Relaxed structures: Al0.375Ga0.625As0.0625Sb0.9375/InAs0.6875Sb0.3125 on InAs0.6875Sb0.3125(001)

Each layer is strained to the substrate's lattice, and an alloy is one quasirandom cell.

Bulk Al0.375Ga0.625As0.0625Sb0.9375, strained in its (001) plane (6 Al, 1 As, 10 Ga and 15 Sb atoms), relaxed in r2SCAN+rVV10:
32
Lattice="8.8021 0 0 0 8.8021 0 0 0 11.9762" pbc="T T T"
Al 4.401 0.001 0.749
Ga 4.404 4.4 0.743
Al 0 4.415 0.767
Al 8.8 8.788 0.769
Sb 2.23 4.423 2.266
Sb 6.573 4.416 2.273
Sb 2.216 8.78 2.278
Sb 6.584 8.789 2.285
Al 2.21 2.206 3.746
Ga 6.59 2.207 3.753
Al 2.319 6.596 3.837
Ga 6.5 6.597 3.823
Sb 8.793 2.212 5.243
As 4.41 6.602 5.249
Sb 8.796 6.589 5.232
Sb 4.409 2.2 5.257
Ga 8.794 4.408 6.738
Ga 4.406 4.499 6.667
Ga 4.406 8.704 6.669
Al 8.795 8.794 6.738
Sb 2.213 4.42 8.199
Sb 6.586 4.421 8.206
Sb 2.225 8.782 8.209
Sb 6.575 8.782 8.217
Ga 2.221 2.205 9.694
Ga 6.579 2.206 9.696
Ga 2.204 6.596 9.723
Ga 6.596 6.596 9.726
Sb 4.402 2.211 11.219
Sb 8.8 2.201 11.209
Sb 4.402 6.591 11.223
Sb 8.8 6.602 11.216

A superlattice of the two layers (11 Al, 20 As, 13 Ga, 24 In and 28 Sb atoms), relaxed in r2SCAN:
96
Lattice="8.8021 0 0 0 8.8021 0 0 0 36.6272" pbc="T T T"
Ga 4.385 4.411 0.746
Al 0 8.773 0.741
Al 4.403 8.791 0.671
Al 0.018 4.426 0.771
Sb 2.23 8.771 2.231
Sb 6.574 8.78 2.235
Sb 2.227 4.429 2.279
Sb 6.576 4.422 2.252
Al 2.214 2.189 3.72
Ga 6.585 2.198 3.716
Al 2.323 6.611 3.825
Ga 6.496 6.603 3.799
Sb 4.41 2.196 5.239
Sb 8.792 2.205 5.218
As 4.412 6.607 5.242
Sb 8.795 6.597 5.22
Ga 8.794 4.406 6.724
Ga 4.408 4.497 6.658
Ga 4.41 8.707 6.667
Al 8.794 8.797 6.731
Sb 2.212 4.419 8.199
Sb 6.588 4.42 8.208
Sb 2.223 8.784 8.21
Sb 6.578 8.784 8.218
Ga 2.222 2.205 9.707
Ga 6.578 2.203 9.707
Ga 2.204 6.598 9.733
Ga 6.597 6.6 9.733
Sb 4.404 2.206 11.24
Sb 8.797 2.196 11.229
Sb 4.405 6.596 11.242
Sb 8.797 6.606 11.235
Ga 4.41 4.4 12.741
Al 4.397 0.001 12.764
Al 8.794 4.415 12.759
Al 0 8.789 12.782
Sb 2.223 4.422 14.246
Sb 6.577 4.414 14.289
Sb 2.213 8.782 14.306
Sb 6.584 8.789 14.309
Al 2.203 2.23 15.758
Ga 6.596 2.208 15.789
Al 2.317 6.571 15.847
Ga 6.493 6.594 15.856
Sb 0.005 6.568 17.248
Sb 0.005 2.238 17.274
Sb 4.393 2.224 17.268
As 4.39 6.566 17.256
In 4.319 8.704 18.835
In 4.401 4.486 18.949
In 0.086 8.789 18.922
In 8.795 4.422 19.044
As 2.224 4.427 20.5
As 6.573 4.431 20.516
As 2.229 8.777 20.454
Sb 6.578 8.777 20.484
In 2.225 2.183 21.955
In 2.213 6.621 22.014
In 6.574 2.282 22.065
In 6.586 6.524 22.131
As 0.032 2.195 23.481
As 4.364 2.196 23.535
As 0.035 6.61 23.54
As 4.364 6.609 23.595
In 0.008 0.015 25.039
In 0.094 4.389 24.979
In 4.299 4.376 25.036
In 4.393 0.03 25.093
As 2.179 0.026 26.587
As 6.624 0.038 26.581
As 2.174 4.371 26.586
Sb 6.62 4.38 26.604
In 2.193 6.589 28.034
In 2.121 2.208 28.136
In 6.603 6.714 28.15
In 6.702 2.106 28.249
As 0.049 2.202 29.802
Sb 4.373 2.196 29.807
Sb 0.038 6.602 29.8
Sb 4.359 6.597 29.806
In 0.123 0.093 31.392
In 0.007 4.312 31.437
In 4.266 0.001 31.499
In 4.405 4.39 31.539
Sb 6.626 0.018 32.995
As 2.176 4.376 33.005
As 6.634 4.371 33.002
As 2.162 0.021 33.073
In 2.176 6.576 34.515
In 2.188 2.222 34.571
In 6.616 2.282 34.625
In 6.627 6.508 34.564
As 4.393 6.576 36.027
As 0.013 2.219 36.146
As 4.391 2.223 36.081
As 0.011 6.579 36.088
